Relaxed point defects in CaTa4O11 (P6322)

Each is one defect in a periodic cell, named by the atoms that it adds and removes. Nearby atoms may have rearranged, and its site needn't be the most stable one. Unless it was free, the lattice is the bulk crystal's, which may come from another functional.

Ag in place of one Ca atom (AgCa13O154Ta56, charge -1), relaxed in r2SCAN:
224
Lattice="-6.2216 0 12.2868 -9.3324 -5.388 -12.2868 -3.1108 -16.1641 0" pbc="T T T"
O -10.868 -19.542 -10.408
O -11.857 -15.804 -10.407
O -11.429 -13.079 -10.368
O -10.927 -8.735 -10.37
Ag -12.441 -17.956 -9.214
Ta -12.442 -14.361 -9.216
Ca -9.331 -12.568 -9.217
Ta -9.332 -8.978 -9.215
O -10.842 -14.105 -8.062
O -9.915 -10.481 -8.059
O -7.737 -8.737 -8.061
O -10.341 -7.72 -8.06
O -6.792 -5.109 -8.06
O -14.016 -19.545 -8.023
O -10.284 -18.531 -8.024
O -13.027 -15.805 -8.025
O -9.33 -12.57 -6.563
O -12.444 -7.19 -6.563
O -6.221 -7.187 -6.562
O -12.443 -17.962 -6.487
Ta -13.556 -19.619 -6.147
Ta -10.449 -18.093 -6.148
O -8.554 -17.492 -6.127
Ta -13.323 -16.166 -6.149
O -10.856 -16.158 -6.148
O -8.562 -14.833 -6.144
Ta -10.451 -14.23 -6.148
Ta -13.56 -12.71 -6.147
Ta -7.337 -12.71 -6.144
O -11.676 -12.103 -6.14
Ta -10.211 -10.777 -6.143
O -7.755 -10.777 -6.143
O -11.678 -9.453 -6.146
Ta -7.339 -8.842 -6.143
Ta -10.449 -7.322 -6.141
O -8.563 -6.728 -6.145
O -10.872 -5.4 -6.126
Ta -7.1 -5.385 -6.148
O -8.57 -4.08 -6.147
O -12.443 -14.364 -5.714
O -9.332 -8.984 -5.721
O -6.219 -3.595 -5.713
O -13.462 -19.225 -4.215
O -10.84 -18.213 -4.218
O -6.799 -16.455 -4.224
O -13.03 -16.445 -4.216
O -10.339 -13.828 -4.229
O -13.963 -12.814 -4.227
O -7.738 -12.818 -4.228
O -9.918 -11.068 -4.228
O -13.454 -8.449 -4.226
O -7.233 -8.448 -4.225
O -10.851 -7.442 -4.226
O -4.631 -7.434 -4.227
O -13.032 -5.69 -4.225
O -6.809 -5.686 -4.228
O -4.114 -3.054 -4.224
Ca -15.555 -19.756 -3.073
Ta -12.445 -17.96 -3.084
Ca -12.443 -14.37 -3.077
Ca -6.218 -14.367 -3.067
Ta -9.333 -12.575 -3.073
Ca -9.334 -8.984 -3.073
Ta -12.444 -7.187 -3.072
Ta -6.224 -7.186 -3.072
Ca -6.224 -3.591 -3.077
Ta -3.108 -1.797 -3.071
O -11.434 -19.22 -1.916
O -14.033 -18.199 -1.914
O -11.853 -16.457 -1.917
O -5.633 -16.463 -1.915
O -14.541 -13.828 -1.919
O -8.329 -13.833 -1.92
O -10.93 -12.813 -1.919
O -4.716 -12.819 -1.929
O -14.963 -11.066 -1.918
O -8.751 -11.067 -1.92
O -11.436 -8.452 -1.918
O -5.219 -8.443 -1.916
O -14.039 -7.437 -1.919
O -7.822 -7.427 -1.92
O -11.853 -5.69 -1.919
O -5.638 -5.68 -1.919
O -2.099 -3.061 -1.918
O -4.705 -2.043 -1.918
O -15.549 -19.758 -0.431
O -12.441 -14.366 -0.423
O -6.225 -14.372 -0.431
O -15.553 -8.981 -0.421
O -9.333 -8.98 -0.423
O -3.111 -8.975 -0.431
O -6.22 -3.593 -0.421
Ta -17.55 -19.62 0.003
Ta -14.438 -18.1 0.001
O -16.308 -17.482 0.001
O -10.096 -17.49 -0.001
O -14.011 -16.161 0.003
Ta -11.565 -16.165 -0.005
O -7.799 -16.166 -0.004
Ta -5.343 -16.163 0.005
O -16.315 -14.825 -0.016
O -10.101 -14.834 -0.004
O -3.878 -14.845 0.005
Ta -14.438 -14.232 -0.003
Ta -8.215 -14.232 0.003
Ta -11.327 -12.712 -0.002
Ta -5.102 -12.711 0.005
O -13.207 -12.1 -0.001
O -6.997 -12.102 -0.016
Ta -14.675 -10.777 -0.001
O -10.91 -10.776 0.002
Ta -8.453 -10.779 -0.003
O -4.698 -10.771 0.006
Ta -2.231 -10.779 0.004
O -13.209 -9.448 0.002
O -6.994 -9.442 0.001
Ta -11.326 -8.845 -0.001
Ta -5.103 -8.847 0.003
Ta -14.436 -7.322 -0.002
Ta -8.217 -7.324 -0.002
Ta -1.994 -7.324 0.003
O -10.097 -6.718 -0.005
O -3.876 -6.71 -0.007
O -14.015 -5.397 -0.015
Ta -11.565 -5.388 0.002
O -7.797 -5.389 -0.001
Ta -5.343 -5.39 -0.003
O -1.574 -5.386 -0.002
O -10.097 -4.062 -0.004
O -3.877 -4.06 0
Ta -8.218 -3.456 -0.006
Ta -1.993 -3.457 -0.002
Ta -5.104 -1.934 -0.002
O -0.767 -1.332 0.001
O -3.109 -12.572 0.343
O -12.439 -17.96 0.417
O -15.55 -12.569 0.418
O -9.336 -12.572 0.418
O -12.442 -7.188 0.418
O -6.223 -7.183 0.416
O -3.111 -1.8 0.417
O -14.524 -18.503 1.917
O -11.858 -15.871 1.916
O -5.649 -15.886 1.918
O -14.037 -14.119 1.915
O -7.843 -14.134 1.918
O -11.435 -13.109 1.916
O -5.268 -13.146 1.88
O -14.967 -10.481 1.916
O -8.746 -10.484 1.916
O -10.925 -8.734 1.916
O -4.71 -8.713 1.916
O -14.543 -7.72 1.917
O -8.322 -7.722 1.917
O -11.834 -5.114 1.917
O -5.636 -5.095 1.915
O -7.814 -3.345 1.914
O -5.212 -2.334 1.916
Ta -15.548 -19.758 3.071
Ca -12.441 -17.962 3.072
Ta -12.442 -14.37 3.071
Ta -6.226 -14.371 3.074
Ca -9.333 -12.575 3.073
Ta -9.331 -8.981 3.073
Ca -12.438 -7.184 3.07
Ca -6.22 -7.179 3.074
Ta -6.222 -3.591 3.069
Ca -3.114 -1.797 3.073
O -13.027 -15.872 4.228
O -6.829 -15.89 4.226
O -10.85 -14.125 4.228
O -13.451 -13.109 4.226
O -7.249 -13.114 4.227
O -9.916 -10.482 4.228
O -7.737 -8.734 4.227
O -10.339 -7.72 4.228
O -4.122 -7.691 4.225
O -6.808 -5.092 4.228
O -10.821 -3.359 4.226
O -4.628 -3.351 4.226
O -7.228 -2.332 4.227
O -12.439 -17.959 5.724
O -9.335 -12.571 5.723
O -6.225 -7.18 5.723
Ta -13.32 -16.163 6.147
O -10.866 -16.165 6.145
Ta -7.098 -16.163 6.141
O -8.568 -14.842 6.147
Ta -10.446 -14.229 6.147
Ta -7.336 -12.709 6.142
O -11.677 -12.105 6.14
O -5.466 -12.095 6.139
Ta -10.209 -10.776 6.148
O -7.765 -10.773 6.142
O -11.679 -9.451 6.143
Ta -7.339 -8.841 6.147
Ta -10.449 -7.319 6.145
O -8.567 -6.715 6.144
Ta -7.102 -5.386 6.145
O -4.648 -5.387 6.147
O -8.565 -4.061 6.147
Ta -10.45 -3.452 6.141
Ta -4.228 -3.456 6.144
Ta -7.335 -1.931 6.145
O -5.454 -1.333 6.147
O -5.463 -9.44 6.159
O -10.865 -5.389 6.15
O -12.442 -14.367 6.565
O -6.225 -14.37 6.574
O -9.335 -8.978 6.566
O -6.222 -3.592 6.565
O -10.342 -13.829 8.058
O -7.746 -12.815 8.054
O -9.923 -11.068 8.059
O -7.236 -8.437 8.063
O -6.81 -5.677 8.061
O -7.734 -2.043 8.061
Ta -9.332 -12.571 9.226
Ca -9.334 -8.98 9.22
Ta -6.221 -7.182 9.215
Ca -6.22 -3.595 9.215
O -8.316 -13.839 10.358
O -8.744 -11.057 10.357
O -7.814 -7.421 10.368

Ag in place of one Ca atom (AgCa13O154Ta56, atomic moments summing to 0.9 μB), loosely relaxed in r2SCAN:
224
Lattice="-6.2216 0 12.2868 -9.3324 -5.388 -12.2868 -3.1108 -16.1641 0" pbc="T T T"
O -11.855 -15.844 -10.429
O -11.428 -13.116 -10.378
O -10.927 -8.733 -10.369
O -10.96 -19.377 -10.331
Ag -12.062 -17.744 -9.215
Ta -12.426 -14.358 -9.234
Ca -9.32 -12.568 -9.214
Ta -9.334 -8.98 -9.211
O -12.927 -15.971 -8.097
O -10.836 -14.127 -8.067
O -9.916 -10.484 -8.058
O -7.738 -8.739 -8.059
O -10.342 -7.723 -8.056
O -13.976 -19.533 -8.025
O -10.318 -18.511 -8
O -6.801 -5.093 -8.05
O -9.326 -12.57 -6.57
O -12.444 -7.195 -6.566
O -6.217 -7.185 -6.566
O -12.417 -17.979 -6.459
O -11.672 -12.119 -6.153
Ta -13.548 -19.628 -6.15
Ta -10.425 -18.078 -6.082
O -8.541 -17.493 -6.115
Ta -13.308 -16.191 -6.139
O -10.83 -16.16 -6.123
O -8.549 -14.829 -6.148
Ta -10.437 -14.224 -6.146
Ta -13.555 -12.72 -6.145
Ta -7.331 -12.707 -6.144
Ta -10.209 -10.779 -6.14
O -7.752 -10.775 -6.142
O -11.678 -9.458 -6.138
Ta -7.34 -8.838 -6.142
Ta -10.45 -7.327 -6.138
O -8.557 -6.746 -6.141
O -10.879 -5.405 -6.126
Ta -7.104 -5.392 -6.135
O -8.581 -4.114 -6.119
O -12.436 -14.387 -5.747
O -9.335 -8.988 -5.715
O -6.217 -3.596 -5.707
O -13.458 -19.223 -4.208
O -10.825 -18.207 -4.184
O -13.029 -16.46 -4.228
O -6.79 -16.454 -4.224
O -10.343 -13.829 -4.231
O -13.949 -12.839 -4.238
O -7.738 -12.822 -4.231
O -9.92 -11.075 -4.229
O -13.457 -8.444 -4.221
O -7.231 -8.446 -4.223
O -10.857 -7.44 -4.223
O -4.629 -7.433 -4.23
O -13.029 -5.682 -4.226
O -6.804 -5.683 -4.222
O -4.111 -3.06 -4.217
Ca -15.557 -19.752 -3.082
Ta -12.457 -17.977 -3.06
Ca -12.433 -14.375 -3.071
Ca -6.221 -14.365 -3.062
Ta -9.328 -12.576 -3.068
Ca -9.339 -8.98 -3.072
Ta -12.454 -7.176 -3.075
Ta -6.225 -7.188 -3.071
Ca -6.216 -3.601 -3.052
Ta -3.099 -1.788 -3.064
O -11.447 -19.231 -1.907
O -14.042 -18.205 -1.902
O -11.867 -16.46 -1.913
O -5.628 -16.457 -1.912
O -14.533 -13.826 -1.922
O -8.324 -13.827 -1.914
O -10.927 -12.814 -1.919
O -4.709 -12.816 -1.932
O -14.963 -11.07 -1.919
O -8.752 -11.062 -1.922
O -11.441 -8.428 -1.911
O -5.212 -8.444 -1.92
O -14.044 -7.412 -1.909
O -7.819 -7.423 -1.917
O -11.871 -5.664 -1.907
O -5.632 -5.683 -1.914
O -2.094 -3.054 -1.914
O -4.698 -2.04 -1.914
O -15.564 -19.741 -0.389
O -12.433 -14.361 -0.425
O -6.218 -14.363 -0.43
O -15.551 -8.976 -0.417
O -9.339 -8.972 -0.425
O -3.109 -8.974 -0.44
O -6.219 -3.592 -0.419
Ta -2.209 -10.768 -0.062
Ta -17.565 -19.602 -0.003
Ta -14.428 -18.091 0.015
O -16.293 -17.453 -0.014
O -10.094 -17.49 -0.004
O -14.001 -16.154 0.009
Ta -11.558 -16.159 -0.001
O -7.787 -16.161 0.004
Ta -5.347 -16.157 0.01
O -16.312 -14.811 -0.029
O -10.093 -14.834 0
O -3.877 -14.833 0.009
Ta -14.423 -14.22 -0.001
Ta -8.207 -14.224 0.014
Ta -11.322 -12.705 -0.002
Ta -5.105 -12.697 0.009
O -13.21 -12.103 0.001
O -7 -12.1 -0.015
Ta -14.674 -10.772 0.001
O -10.909 -10.77 -0.002
Ta -8.457 -10.772 -0.006
O -4.724 -10.763 -0.018
O -13.21 -9.443 0.004
O -7.003 -9.429 0.001
Ta -11.331 -8.836 0
Ta -5.108 -8.845 -0.005
Ta -14.443 -7.31 0.008
Ta -8.216 -7.322 0
Ta -1.987 -7.322 -0.02
O -10.102 -6.706 0.008
O -3.868 -6.712 -0.002
O -14.027 -5.37 0.043
Ta -11.57 -5.382 -0.003
O -7.8 -5.387 0.004
Ta -5.337 -5.389 0.001
O -1.573 -5.388 -0.007
O -10.106 -4.052 0.019
O -3.874 -4.058 0.001
Ta -8.215 -3.458 0.007
Ta -1.992 -3.453 0.003
Ta -5.102 -1.929 0.001
O -0.768 -1.322 0.003
O -3.109 -12.544 0.317
O -12.435 -17.958 0.428
O -15.551 -12.567 0.419
O -9.335 -12.567 0.421
O -12.446 -7.174 0.426
O -6.22 -7.18 0.42
O -3.108 -1.794 0.422
O -14.539 -18.484 1.932
O -11.852 -15.868 1.916
O -5.631 -15.869 1.922
O -14.035 -14.115 1.916
O -7.811 -14.117 1.918
O -11.432 -13.106 1.914
O -5.234 -13.118 1.884
O -14.969 -10.482 1.916
O -8.748 -10.479 1.912
O -10.929 -8.727 1.918
O -4.696 -8.729 1.909
O -14.546 -7.721 1.92
O -8.323 -7.718 1.918
O -11.899 -5.073 1.918
O -5.631 -5.098 1.918
O -7.812 -3.345 1.922
O -5.209 -2.335 1.917
Ta -15.536 -19.754 3.092
Ca -12.431 -17.952 3.077
Ta -12.437 -14.364 3.069
Ta -6.18 -14.344 3.074
Ca -9.318 -12.576 3.068
Ta -9.334 -8.979 3.068
Ca -12.45 -7.184 3.078
Ca -6.222 -7.191 3.068
Ta -6.215 -3.593 3.072
Ca -3.111 -1.785 3.076
O -13.019 -15.87 4.227
O -6.802 -15.871 4.227
O -10.841 -14.125 4.22
O -13.445 -13.107 4.226
O -7.222 -13.107 4.226
O -9.913 -10.482 4.224
O -7.739 -8.737 4.225
O -4.118 -7.769 4.225
O -10.339 -7.718 4.226
O -6.802 -5.1 4.226
O -4.623 -3.354 4.229
O -10.852 -3.345 4.236
O -7.224 -2.337 4.229
O -12.435 -17.964 5.722
O -9.327 -12.572 5.718
O -6.214 -7.193 5.715
Ta -13.3 -16.158 6.144
O -10.866 -16.165 6.138
Ta -7.086 -16.163 6.13
O -8.559 -14.838 6.137
Ta -10.438 -14.232 6.133
Ta -7.332 -12.717 6.141
O -11.671 -12.104 6.134
O -5.451 -12.105 6.141
Ta -10.211 -10.774 6.138
O -7.752 -10.781 6.149
O -5.44 -9.466 6.1
O -11.675 -9.446 6.142
Ta -7.327 -8.855 6.136
Ta -10.444 -7.32 6.142
O -8.559 -6.718 6.144
O -10.857 -5.387 6.148
Ta -7.095 -5.394 6.139
O -4.639 -5.399 6.136
O -8.562 -4.065 6.147
Ta -4.226 -3.459 6.146
Ta -7.327 -1.933 6.145
O -5.449 -1.331 6.144
Ta -10.44 -3.454 6.165
O -12.431 -14.364 6.563
O -6.215 -14.37 6.575
O -9.326 -8.981 6.564
O -6.217 -3.599 6.563
O -10.339 -13.837 8.051
O -7.747 -12.831 8.056
O -9.931 -11.075 8.054
O -7.213 -8.448 8.051
O -6.79 -5.686 8.055
O -7.733 -2.046 8.059
Ta -9.349 -12.578 9.203
Ca -9.335 -8.975 9.192
Ta -6.21 -7.187 9.211
Ca -6.219 -3.593 9.219
O -8.725 -11.05 10.326
O -8.324 -13.834 10.375
O -7.814 -7.421 10.354

Mo in place of one Ta atom (Ca6MoO66Ta23, charge -1, atomic moments summing to 1.8 μB), loosely relaxed in r2SCAN:
96
Lattice="9.3324 5.388 0 0 10.7761 0 0 0 12.2868" pbc="T T T"
Ta 4.228 3.452 0.003
O 2.369 4.072 0.014
O 4.662 5.39 0.004
Ta 7.095 5.394 0.001
O 2.35 6.733 0.013
O 8.557 6.719 0.002
Ta 4.227 7.32 0.007
Ta 1.12 8.848 0.008
O 1.541 10.772 0.002
Ta 3.989 10.781 0.006
O 5.453 12.115 0.002
Ta 7.34 12.714 0.001
O 8.566 14.843 0.003
O 0.006 3.6 0.409
O 6.225 3.595 0.423
O 3.115 8.986 0.426
O 1.52 2.046 1.909
O 4.127 3.056 1.922
O 0.586 5.683 1.918
O 6.816 5.68 1.921
O 4.636 7.436 1.914
O 7.238 8.444 1.907
O 1.008 8.452 1.923
O 3.703 11.071 1.917
O 7.734 12.813 1.92
Ta 3.087 1.809 3.07
Ca 0.01 3.585 3.072
Ta 0.007 7.16 3.064
Ta 6.247 7.188 3.08
Ca 3.117 8.981 3.067
Ca 6.223 14.362 3.075
O 2.099 3.049 4.234
O 5.624 5.676 4.218
O 1.599 7.421 4.221
O 7.814 7.429 4.221
O 5.212 8.447 4.222
O 2.529 11.061 4.219
O 8.748 11.062 4.232
O 4.705 12.811 4.225
O 8.322 13.824 4.225
O 3.109 8.975 5.719
O 9.327 8.972 5.73
O 6.218 14.362 5.716
O 0.769 1.303 6.125
O 3.885 4.053 6.141
O 1.57 5.393 6.143
Ta 5.34 5.383 6.135
O 7.788 5.376 6.126
O 3.869 6.71 6.139
Ta 1.987 7.325 6.141
Ta 5.103 8.841 6.14
O 0.774 9.432 6.139
O 6.979 9.446 6.148
Ta 2.235 10.778 6.138
O 4.677 10.774 6.139
O 6.979 12.098 6.143
Ta 5.099 12.711 6.135
Ta 8.217 14.233 6.133
Ta 1.986 3.462 6.182
Ta 8.222 7.318 6.185
Ta 8.447 10.77 6.157
O 6.21 7.176 6.549
O 3.111 12.568 6.566
O 9.328 12.569 6.56
O 8.311 7.642 8.046
O 1.614 3.359 8.055
O 5.638 5.093 8.056
O 2.104 7.721 8.059
O 4.707 8.738 8.058
O 2.522 10.479 8.058
O 8.743 10.495 8.058
O 5.211 13.109 8.059
O 7.816 14.124 8.056
Ca 3.082 1.812 9.214
Ca 0.01 7.171 9.221
Ca 6.24 7.182 9.21
Ta 3.113 8.982 9.219
Mo 9.306 8.999 9.214
Ta 6.221 14.365 9.21
O 1.008 2.304 10.374
O 4.629 3.353 10.371
O 0.647 5.147 10.38
O 6.808 5.091 10.37
O 4.121 7.722 10.371
O 1.519 8.736 10.373
O 7.732 8.727 10.37
O 3.695 10.485 10.37
O 7.23 13.106 10.369
O 0.001 7.198 11.878
O 6.223 7.19 11.865
O 3.115 12.573 11.866
Ta 1.106 1.936 12.243
Ta 0.886 5.385 12.245
Ta 7.342 8.851 12.272
O 5.457 9.459 12.282
O 7.753 10.784 12.278

Mo in place of one Ta atom (Ca6MoO66Ta23, charge -3, atomic moments summing to 1.9 μB), loosely relaxed in r2SCAN:
96
Lattice="9.3324 5.388 0 0 10.7761 0 0 0 12.2868" pbc="T T T"
Ta 1.107 1.909 0.027
Ta 4.241 3.407 0.016
Ta 0.918 5.391 0.008
O 4.724 5.386 0.001
Ta 7.032 5.394 0.01
O 2.382 6.699 0.03
O 8.473 6.797 0.023
O 5.472 9.268 0.041
O 1.255 10.776 0.014
Mo 4.161 10.781 0.008
O 7.723 10.778 0.008
Ta 7.358 12.759 0.012
O 0.028 3.608 0.444
O 3.07 9.017 0.379
O 6.215 3.621 0.52
O 0.613 5.676 1.931
O 6.841 5.7 1.948
O 4.62 7.403 1.929
O 0.992 8.457 1.919
O 1.499 2.003 1.954
O 4.087 3.111 1.954
O 7.238 8.462 1.952
O 3.842 11.077 2.022
O 7.737 12.785 1.952
Ca 3.127 9.011 3.01
Ta 3.145 12.514 3.04
Ca 0.026 3.581 3.069
Ca 6.217 3.591 3.059
Ta 0.018 7.196 3.073
Ta 6.237 7.201 3.071
O 2.108 3.062 4.247
O 5.636 5.676 4.234
O 1.609 7.44 4.232
O 7.829 7.417 4.234
O 5.204 8.45 4.233
O 2.493 11.054 4.229
O 8.763 11.058 4.238
O 4.725 12.817 4.245
O 8.328 13.841 4.225
O 0.008 3.594 5.744
O 6.227 14.363 5.73
O 3.118 8.981 5.753
Ta 2.013 3.46 6.13
O 1.591 5.391 6.149
Ta 5.363 5.39 6.146
O 3.888 6.709 6.14
O 0.771 9.443 6.141
O 6.998 9.441 6.142
Ta 2.234 10.781 6.148
Ta 8.463 10.778 6.148
O 6.987 12.087 6.148
Ta 5.109 12.71 6.147
Ta 8.228 14.239 6.143
O 0.759 1.317 6.155
O 3.893 4.063 6.157
O 7.786 5.389 6.155
Ta 2.008 7.331 6.17
Ta 8.224 7.33 6.156
Ta 5.11 8.847 6.153
O 4.694 10.775 6.154
O 3.117 12.571 6.546
O 0.004 7.181 6.556
O 6.226 7.185 6.562
O 1.613 3.338 8.066
O 5.636 5.096 8.064
O 2.107 7.713 8.053
O 8.328 7.707 8.079
O 4.728 8.728 8.054
O 2.497 10.492 8.071
O 8.758 10.49 8.061
O 5.207 13.099 8.063
O 7.827 14.123 8.061
Ta 0.018 3.579 9.223
Ca 0.026 7.19 9.227
Ca 6.219 7.178 9.24
Ta 6.237 14.355 9.226
Ta 3.148 9.038 9.26
Ca 3.128 12.536 9.287
O 4.085 7.654 10.339
O 1.5 8.77 10.345
O 7.732 8.77 10.347
O 3.846 10.467 10.282
O 7.236 13.085 10.343
O 0.984 2.311 10.376
O 4.619 3.355 10.366
O 0.609 5.093 10.375
O 6.835 5.07 10.355
O 6.217 7.162 11.784
O 0.031 7.172 11.854
O 3.067 12.54 11.916
O 2.383 4.082 12.276
Ta 4.24 7.377 12.278
Ta 7.358 8.808 12.281
Ta 1.108 8.875 12.27
O 5.476 12.288 12.267
O 8.467 14.744 12.267

Mo in place of one Ta atom (Ca6MoO66Ta23, charge -2, atomic moments summing to 2.7 μB), loosely relaxed in r2SCAN:
96
Lattice="9.3324 5.388 0 0 10.7761 0 0 0 12.2868" pbc="T T T"
Ta 4.23 3.443 0.003
O 2.371 4.062 0.017
O 4.659 5.384 0.006
Ta 7.091 5.392 0.007
O 2.353 6.728 0.011
O 8.548 6.704 0.021
Ta 4.226 7.319 0.012
Ta 1.117 8.842 0.012
O 5.444 9.453 0.013
O 1.539 10.762 0.014
Ta 3.992 10.774 0.013
O 7.749 10.795 0.022
O 5.453 12.116 0
Ta 7.346 12.71 0.005
O 8.561 14.834 0.004
O 0.002 3.593 0.4
O 6.223 3.592 0.427
O 3.111 8.981 0.43
O 1.51 2.035 1.922
O 4.128 3.056 1.925
O 0.595 5.68 1.92
O 6.808 5.672 1.929
O 4.624 7.424 1.919
O 1.007 8.447 1.919
O 7.229 8.448 1.919
O 3.708 11.067 1.921
O 7.731 12.822 1.926
Ta 3.075 1.816 3.069
Ca 0.001 3.592 3.071
Ca 6.222 3.591 3.079
Ta 0 7.142 3.072
Ta 6.258 7.204 3.071
Ca 3.113 8.978 3.063
O 2.105 3.062 4.221
O 5.627 5.679 4.221
O 1.601 7.432 4.215
O 7.821 7.423 4.22
O 5.204 8.445 4.216
O 2.528 11.06 4.215
O 8.741 11.066 4.22
O 4.709 12.81 4.221
O 8.326 13.84 4.221
O 0 3.59 5.74
O 6.222 3.591 5.712
O 3.112 8.979 5.715
O 0.778 1.304 6.122
O 3.895 4.059 6.128
O 1.579 5.409 6.123
Ta 5.344 5.389 6.129
O 7.793 5.376 6.128
O 3.874 6.718 6.139
Ta 1.988 7.33 6.136
Ta 5.11 8.839 6.136
O 0.779 9.438 6.137
O 6.97 9.443 6.119
Ta 2.245 10.782 6.136
O 4.677 10.774 6.14
O 6.977 12.111 6.128
Ta 5.107 12.713 6.128
Ta 8.22 14.236 6.128
Ta 1.994 3.471 6.191
Ta 8.23 7.321 6.192
Ta 8.449 10.769 6.193
O 6.214 7.177 6.55
O 3.12 12.568 6.55
O 9.331 12.581 6.553
O 1.68 3.391 8.042
O 8.321 7.63 8.041
O 8.669 10.527 8.041
O 5.642 5.095 8.057
O 2.104 7.72 8.058
O 4.706 8.739 8.057
O 2.524 10.481 8.058
O 5.211 13.112 8.057
O 7.817 14.123 8.056
Ca 3.077 1.815 9.213
Mo 0.003 3.591 9.214
Ca 0.002 7.145 9.215
Ca 6.255 7.202 9.216
Ta 3.112 8.979 9.221
Ta 6.223 14.367 9.207
O 1.007 2.239 10.387
O 4.628 3.35 10.37
O 0.66 5.145 10.387
O 6.808 5.091 10.372
O 4.122 7.722 10.371
O 1.519 8.731 10.372
O 7.656 8.779 10.384
O 3.692 10.483 10.373
O 7.228 13.106 10.37
O 0.003 7.194 11.877
O 6.214 7.181 11.874
O 3.119 12.567 11.879
Ta 1.104 1.926 12.236
Ta 0.888 5.377 12.238
Ta 7.344 8.851 12.234
